Relaxed structures: Hf3Sc3Rh4In6

In Hf3Sc3Rh4In6, every Hf atom was replaced by Ti, Zr or Nb. Each began in the structure of Hf3Sc3Rh4In6, and the atoms and the lattice relaxed within its symmetry.

Hf3Sc3Rh4In6 (Amm2), relaxed in GAM (VASP):
{"group": "Amm2", "cell": {"a": 6.516, "b": 13.137, "c": 7.577}, "sites": [["Hf", "2b", 0.5, 0, 0.5814], ["Hf", "4d", 0, 0.2098, 0.2083], ["In", "4c", 0.248, 0, 0.2353], ["In", "8f", 0.251, 0.1177, 0.8824], ["Rh", "8f", 0.2489, 0.1666, 0.5], ["Sc", "2a", 0, 0, 0.5839], ["Sc", "4e", 0.5, 0.2075, 0.209]]}

Sc3Ti3Rh4In6 (Amm2), relaxed in PBEsol (Quantum ESPRESSO):
{"group": "Amm2", "cell": {"a": 6.246, "b": 12.672, "c": 7.326}, "sites": [["In", "4c", 0.2473, 0, 0.7643], ["In", "8f", 0.2478, 0.1178, 0.1179], ["Rh", "8f", 0.2445, 0.167, 0.5002], ["Sc", "2a", 0, 0, 0.4166], ["Sc", "4e", 0.5, 0.2088, 0.7912], ["Ti", "2b", 0.5, 0, 0.4246], ["Ti", "4d", 0, 0.2108, 0.7878]]}

Sc3Ti3Rh4In6 (Amm2), relaxed in GAM (VASP):
{"group": "Amm2", "cell": {"a": 6.317, "b": 12.995, "c": 7.508}, "sites": [["In", "4c", 0.2477, 0, 0.7629], ["In", "8f", 0.2476, 0.1185, 0.1185], ["Rh", "8f", 0.2454, 0.1669, 0.5], ["Sc", "2a", 0, 0, 0.4146], ["Sc", "4e", 0.5, 0.2073, 0.7923], ["Ti", "2b", 0.5, 0, 0.4181], ["Ti", "4d", 0, 0.2085, 0.7914]]}

Zr3Sc3Rh4In6 (Amm2), relaxed in PBEsol (Quantum ESPRESSO):
{"group": "Amm2", "cell": {"a": 6.592, "b": 12.762, "c": 7.367}, "sites": [["In", "4c", 0.2477, 0, 0.2341], ["In", "8f", 0.2519, 0.1173, 0.8829], ["Rh", "8f", 0.2499, 0.1665, 0.5001], ["Sc", "2a", 0, 0, 0.5784], ["Sc", "4e", 0.5, 0.2102, 0.2115], ["Zr", "2b", 0.5, 0, 0.5768], ["Zr", "4d", 0, 0.2118, 0.2109]]}

Zr3Sc3Rh4In6 (Amm2), relaxed in GAM (VASP):
{"group": "Amm2", "cell": {"a": 6.577, "b": 13.159, "c": 7.594}, "sites": [["In", "4c", 0.2485, 0, 0.2353], ["In", "8f", 0.2509, 0.1177, 0.8824], ["Rh", "8f", 0.2505, 0.1666, 0.5], ["Sc", "2a", 0, 0, 0.5827], ["Sc", "4e", 0.5, 0.2079, 0.2094], ["Zr", "2b", 0.5, 0, 0.582], ["Zr", "4d", 0, 0.2096, 0.2081]]}

Sc3Nb3Rh4In6 (Amm2), relaxed in PBEsol (Quantum ESPRESSO):
{"group": "Amm2", "cell": {"a": 6.352, "b": 12.669, "c": 7.327}, "sites": [["In", "4c", 0.2449, 0, 0.2356], ["In", "8f", 0.2493, 0.1179, 0.8819], ["Nb", "2b", 0.5, 0, 0.5806], ["Nb", "4d", 0, 0.2084, 0.2105], ["Rh", "8f", 0.2458, 0.1669, 0.5001], ["Sc", "2a", 0, 0, 0.5823], ["Sc", "4e", 0.5, 0.2092, 0.2086]]}

Sc3Nb3Rh4In6 (Amm2), relaxed in GAM (VASP):
{"group": "Amm2", "cell": {"a": 6.37, "b": 13.008, "c": 7.515}, "sites": [["In", "4c", 0.2468, 0, 0.763], ["In", "8f", 0.2481, 0.1185, 0.1187], ["Nb", "2b", 0.5, 0, 0.4144], ["Nb", "4d", 0, 0.2068, 0.7928], ["Rh", "8f", 0.2468, 0.167, 0.4997], ["Sc", "2a", 0, 0, 0.4159], ["Sc", "4e", 0.5, 0.2072, 0.7922]]}

Sc3Ti3Rh4In6 (Amm2), held on the lattice of Hf3Sc3Rh4In6, relaxed in r2SCAN (VASP):
{"group": "Amm2", "cell": {"a": 6.586, "b": 12.861, "c": 7.422}, "sites": [["In", "4c", 0.2473, 0, 0.7634], ["In", "8f", 0.2465, 0.1184, 0.1183], ["Rh", "8f", 0.2417, 0.167, 0.5005], ["Sc", "2a", 0, 0, 0.4198], ["Sc", "4e", 0.5, 0.2107, 0.7891], ["Ti", "2b", 0.5, 0, 0.4334], ["Ti", "4d", 0, 0.214, 0.7834]]}

Sc3Ti3Rh4In6 (Amm2), held on the lattice of Hf3Sc3Rh4In6, relaxed in PBEsol (Quantum ESPRESSO):
{"group": "Amm2", "cell": {"a": 6.536, "b": 12.754, "c": 7.361}, "sites": [["In", "4c", 0.2475, 0, 0.7624], ["In", "8f", 0.2466, 0.1189, 0.1187], ["Rh", "8f", 0.242, 0.167, 0.5004], ["Sc", "2a", 0, 0, 0.4191], ["Sc", "4e", 0.5, 0.2103, 0.7894], ["Ti", "2b", 0.5, 0, 0.4306], ["Ti", "4d", 0, 0.2131, 0.785]]}

Sc3Ti3Rh4In6 (Amm2), held on the lattice of Hf3Sc3Rh4In6, relaxed in GAM (VASP):
{"group": "Amm2", "cell": {"a": 6.516, "b": 13.136, "c": 7.577}, "sites": [["In", "4c", 0.247, 0, 0.2384], ["In", "8f", 0.2471, 0.1193, 0.8808], ["Rh", "8f", 0.2443, 0.167, 0.4999], ["Sc", "2a", 0, 0, 0.5846], ["Sc", "4e", 0.5, 0.2077, 0.2085], ["Ti", "2b", 0.5, 0, 0.5797], ["Ti", "4d", 0, 0.2094, 0.2094]]}
